Relaxed structures: C2/c ZnSiO3(110) on F-43m SiC(110)

2 cells of ZnSiO3(110) on 5 of SiC(110), with [001] along [1-1-2]; the film is strained by +0.9% and −2.3% in the plane and +0.7% along its normal. The learned potential PET-MAD placed the film on the substrate, for up to three pairs of terminations. DFT then relaxed up to 6 Å on each side of the interface, with the rest of the substrate held and the rest of the film rigid, and the same atoms of each slab alone.

The interface (60 C, 72 O, 84 Si and 24 Zn atoms), relaxed in r2SCAN+rVV10:
240
Lattice="3.0762 4.3503 0 -9.2285 8.7007 0 0 0 50.4" pbc="T T F"
C -0.002 1.129 6.578
C -3.079 5.479 6.578
C -0.002 5.479 6.578
C -6.155 9.83 6.578
C -3.079 9.83 6.578
Si -1.542 1.952 6.815
Si -4.618 6.303 6.815
Si -1.542 6.303 6.815
Si -7.694 10.653 6.815
Si -4.618 10.653 6.815
Si -0.001 0.003 8.047
Si -3.077 4.353 8.047
Si -0.001 4.353 8.047
Si -6.154 8.703 8.047
Si -3.077 8.703 8.047
C -1.54 3.291 8.085
C 1.536 3.291 8.085
C -7.692 7.641 8.085
C -4.616 7.641 8.085
C -1.54 7.641 8.085
C -0.002 1.085 9.629
C -3.078 5.435 9.629
C -0.002 5.435 9.629
C -6.154 9.785 9.629
C -3.078 9.785 9.629
Si -1.539 2.173 9.655
Si 1.537 2.173 9.655
Si -4.616 6.523 9.655
Si -1.539 6.523 9.655
Si -4.616 10.873 9.655
Si -0.001 0.003 11.17
C -1.54 3.267 11.173
C 1.536 3.267 11.173
Si -3.077 4.353 11.17
Si -0.001 4.353 11.17
C -7.692 7.617 11.173
C -4.616 7.617 11.173
C -1.54 7.617 11.173
Si -6.153 8.703 11.17
Si -3.077 8.703 11.17
C 0 1.088 12.708
Si -1.538 2.175 12.708
Si 1.538 2.175 12.708
C -3.076 5.438 12.708
C 0 5.438 12.708
Si -4.614 6.526 12.708
Si -1.538 6.526 12.708
C -6.152 9.788 12.708
C -3.076 9.788 12.708
Si -4.614 10.876 12.708
Si 0 0 14.246
C -1.538 3.263 14.246
C 1.538 3.263 14.246
Si -3.076 4.35 14.246
Si 0 4.35 14.246
C -7.69 7.613 14.246
C -4.614 7.613 14.246
C -1.538 7.613 14.246
Si -6.152 8.701 14.246
Si -3.076 8.701 14.246
C 0 1.088 15.784
Si -1.538 2.175 15.784
Si 1.538 2.175 15.784
C -3.076 5.438 15.784
C 0 5.438 15.784
Si -4.614 6.526 15.784
Si -1.538 6.526 15.784
C -6.152 9.788 15.784
C -3.076 9.788 15.784
Si -4.614 10.876 15.784
Si 0 0 17.322
C -1.538 3.263 17.322
C 1.538 3.263 17.322
Si -3.076 4.35 17.322
Si 0 4.35 17.322
C -7.69 7.613 17.322
C -4.614 7.613 17.322
C -1.538 7.613 17.322
Si -6.152 8.701 17.322
Si -3.076 8.701 17.322
C -3.071 5.441 18.839
Si -1.527 6.518 18.849
C 0.002 1.085 18.864
Si -1.527 2.178 18.885
Si 1.537 2.177 18.87
C 0.009 5.435 18.87
Si -4.611 6.522 18.85
C -6.152 9.787 18.863
C -3.079 9.796 18.859
Si -4.625 10.888 18.875
C 1.545 3.245 20.414
C -1.525 3.268 20.441
Si -3.055 4.343 20.357
Si 0.023 4.351 20.422
Si 3.065 4.357 20.413
C -7.693 7.612 20.419
C -4.621 7.61 20.392
C -1.524 7.611 20.376
Si -6.162 8.706 20.405
Si -3.074 8.68 20.358
C -3.065 5.461 21.845
Si -4.601 6.484 21.89
Si -1.507 6.513 21.918
C -3.089 9.797 21.934
C -0.02 1.111 21.953
C 0.032 5.446 21.977
C -6.126 9.766 21.954
Si -7.686 10.839 21.977
Si -4.639 10.898 22.009
Si -1.536 2.221 22.062
Si -3.055 8.489 23.188
Si -3.089 4.39 23.337
C -1.507 7.652 23.428
Si -6.132 8.606 23.429
Si -6.166 12.958 23.369
C 1.565 3.202 23.471
Si 0.056 4.275 23.463
C -4.588 7.533 23.473
C -7.689 7.649 23.487
C -1.567 3.426 23.601
O -3.185 5.506 24.608
O -0.215 0.669 24.846
O 0.251 5.336 24.814
O -5.925 9.275 24.904
Si -4.261 6.671 25.116
Zn -6.71 11.015 25.147
Zn -1.38 6.493 25.161
Zn -2.119 3.679 25.737
Zn -7.413 8.31 25.736
Si 1.563 5.146 25.796
O -5.412 5.783 25.873
O -3.519 7.723 26.134
O -0.927 7.881 26.436
O -7.706 10.106 26.593
O -1.073 2.128 26.669
O 1.028 3.969 26.76
O -1.87 5.264 26.8
Si -2.29 8.69 26.759
O -5.506 11.74 26.852
Si 0.527 2.454 27.199
O -2.425 8.978 28.332
Si -1.819 5.19 28.402
Si -5.102 11.645 28.411
O -6.667 7.936 28.589
O 0.54 2.464 28.773
O -1.931 3.622 28.815
O -0.306 5.696 28.757
O -5.023 10.068 28.78
O -2.869 6 29.35
Zn -4.915 6.073 29.407
O -6.037 12.421 29.503
Zn 1.19 4.041 29.619
Si -5.764 8.885 29.584
Si 0.501 6.776 29.672
O -4.676 7.841 30.174
Zn 0.406 1.225 30.328
Zn -2.671 7.75 30.328
O 1.529 5.794 30.41
O -0.509 7.443 30.741
O -6.661 9.619 30.741
O 0.853 2.967 31.262
O -5.299 5.142 31.262
Zn -3.139 4.836 31.677
Zn -6.216 11.362 31.677
O -1.098 4.742 31.869
O -7.25 6.917 31.869
Si -0.069 3.637 32.425
O -2.895 6.721 32.354
O -9.047 8.896 32.354
Si -3.145 10.163 32.425
Zn -0.898 6.539 32.52
Zn -7.05 8.715 32.52
O -0.907 2.441 33.15
O -3.983 8.966 33.15
Si -0.738 0.855 33.522
O -3.584 3.82 33.454
O 0.91 4.412 33.486
O -5.242 6.587 33.486
Si -3.814 7.38 33.522
O -6.66 10.346 33.454
O -0.14 0.789 35.018
Si -2.985 3.756 34.951
O -1.558 4.551 34.985
O -3.216 7.315 35.018
Si -6.061 10.282 34.951
O -4.634 11.076 34.985
O 0.259 6.521 35.324
O -5.893 8.696 35.324
Zn 0.254 2.419 35.953
Si -0.579 5.323 36.047
Si -6.731 7.498 36.047
Zn -2.822 8.945 35.953
O -3.903 4.415 36.121
O -6.979 10.94 36.121
O 0.45 4.217 36.603
O -5.703 6.392 36.603
Zn 2.49 4.124 36.797
Zn -3.662 6.299 36.797
O -1.5 5.992 37.211
O -7.652 8.167 37.211
O -0.138 1.516 37.732
O -3.215 8.041 37.732
Zn -1.055 7.735 38.146
Zn -7.207 9.91 38.146
O -2.089 3.29 38.338
O -5.165 9.816 38.338
Si -1.104 2.147 38.874
O -3.908 5.235 38.919
Si -4.18 8.673 38.874
O -6.984 11.76 38.919
Zn -1.889 5.078 39.005
Zn -4.965 11.604 39.005
O 1.072 5.294 39.506
O -5.08 7.47 39.506
O -1.411 6.69 39.869
O -7.563 8.865 39.869
O -0.138 2.858 40.007
Si 1.254 3.742 40.011
Si -4.899 5.917 40.011
O -3.214 9.383 40.007
Si -1.066 6.582 41.448
Si -7.218 8.758 41.448
O 1.742 3.91 41.538
O -4.411 6.085 41.538
O -2.576 2.689 41.778
O -1.195 4.997 41.784
O -7.347 7.172 41.784
O -5.652 9.215 41.778
Zn -0.867 1.359 42.096
Zn -3.943 7.884 42.096
O -2.048 7.516 42.299
O -8.2 9.691 42.299
Si -1.839 3.862 42.786
Si -4.915 10.387 42.786
Zn 1.47 2.707 43.133
Zn -4.683 4.883 43.133
O -0.583 2.932 43.291
O -3.659 9.458 43.291
O -2.926 4.49 43.75
O -6.002 11.015 43.75

The strained slab of C2/c ZnSiO3(110) alone (72 O, 24 Si and 24 Zn atoms), relaxed in r2SCAN+rVV10:
120
Lattice="3.0762 4.3503 0 -9.2285 8.7007 0 0 0 33.6" pbc="T T F"
O 2.435 4.473 7.285
O -3.717 6.648 7.285
O 0.081 6.025 7.745
O -6.072 8.2 7.745
Zn -1.959 6.263 7.897
Zn -8.111 8.438 7.897
Si 1.345 5.103 8.246
Si -4.808 7.278 8.246
O -1.524 7.978 8.739
O -7.677 10.154 8.739
Zn -2.711 3.247 8.958
Zn -5.787 9.773 8.957
O -0.997 1.932 9.251
O 0.707 3.974 9.26
O -5.447 6.149 9.259
O -4.073 8.457 9.251
O -2.231 5.052 9.496
O -5.307 11.577 9.495
Si 0.57 2.389 9.588
Si -2.507 8.914 9.588
Si -1.743 5.219 11.025
O -0.348 6.102 11.031
O -6.5 8.277 11.032
Si -4.819 11.744 11.024
O 0.91 2.273 11.167
O -2.166 8.798 11.167
O -1.559 3.665 11.531
O -4.635 10.19 11.531
Zn 1.398 3.885 12.031
Zn -4.755 6.061 12.031
O -2.738 5.908 12.11
O -5.814 12.434 12.11
Si -2.462 2.463 12.17
Si -5.539 8.988 12.17
O 1.587 5.662 12.719
O -4.565 7.838 12.719
Zn 0.559 1.241 12.888
Zn -2.517 7.766 12.888
O -0.355 7.459 13.301
O -6.508 9.634 13.301
O 1.006 2.983 13.822
O -5.146 5.158 13.822
Zn -2.986 4.852 14.237
Zn -6.062 11.377 14.237
O -0.944 4.758 14.429
O -7.097 6.933 14.429
O -2.742 6.736 14.914
O -8.894 8.911 14.914
Si 0.085 3.653 14.985
Si -6.068 5.828 14.985
Zn -0.744 6.555 15.08
Zn -6.897 8.73 15.08
O -0.754 2.457 15.71
O -3.83 8.982 15.71
O -3.43 3.836 16.014
O 1.064 4.428 16.046
O -5.089 6.603 16.046
O -6.507 10.362 16.014
Si -0.585 0.87 16.082
Si -3.661 7.396 16.082
Si -2.831 3.772 17.511
O -1.404 4.566 17.545
Si -5.907 10.297 17.511
O -4.48 11.092 17.545
O 0.014 0.805 17.578
O -3.062 7.33 17.578
O 0.413 6.536 17.884
O -5.74 8.711 17.884
Zn 0.407 2.435 18.514
Zn -2.669 8.96 18.514
Si -0.425 5.339 18.607
Si -6.578 7.514 18.607
O -3.749 4.43 18.681
O -6.826 10.956 18.681
O 0.603 4.233 19.163
O -5.549 6.408 19.163
Zn 2.644 4.139 19.357
Zn -3.509 6.315 19.357
O -1.347 6.008 19.771
O -7.499 8.183 19.771
O 0.015 1.531 20.292
O -3.061 8.057 20.292
Zn -0.901 7.751 20.706
Zn -7.054 9.926 20.706
O -1.936 3.306 20.898
O -5.012 9.832 20.898
Si -0.95 2.163 21.434
Si -4.026 8.689 21.434
O -3.755 5.25 21.479
O -6.831 11.776 21.479
Zn -1.735 5.094 21.564
Zn -4.811 11.619 21.564
O 1.226 5.31 22.066
O -4.927 7.485 22.066
O -1.257 6.706 22.429
O -7.41 8.881 22.429
O 0.015 2.874 22.567
Si 1.407 3.758 22.571
Si -4.745 5.933 22.571
O -3.061 9.399 22.567
Si -0.912 6.598 24.008
Si -7.064 8.773 24.008
O 1.895 3.925 24.099
O -4.257 6.101 24.099
O -2.422 2.705 24.338
O -1.041 5.012 24.344
O -7.194 7.188 24.344
O -5.498 9.231 24.338
Zn -0.713 1.374 24.656
Zn -3.789 7.9 24.656
O -1.894 7.531 24.859
O -8.046 9.707 24.859
Si -1.686 3.877 25.346
Si -4.762 10.403 25.346
Zn 1.623 2.723 25.693
Zn -4.529 4.898 25.693
O -0.43 2.948 25.851
O -3.506 9.473 25.851
O -2.772 4.505 26.31
O -5.849 11.031 26.31
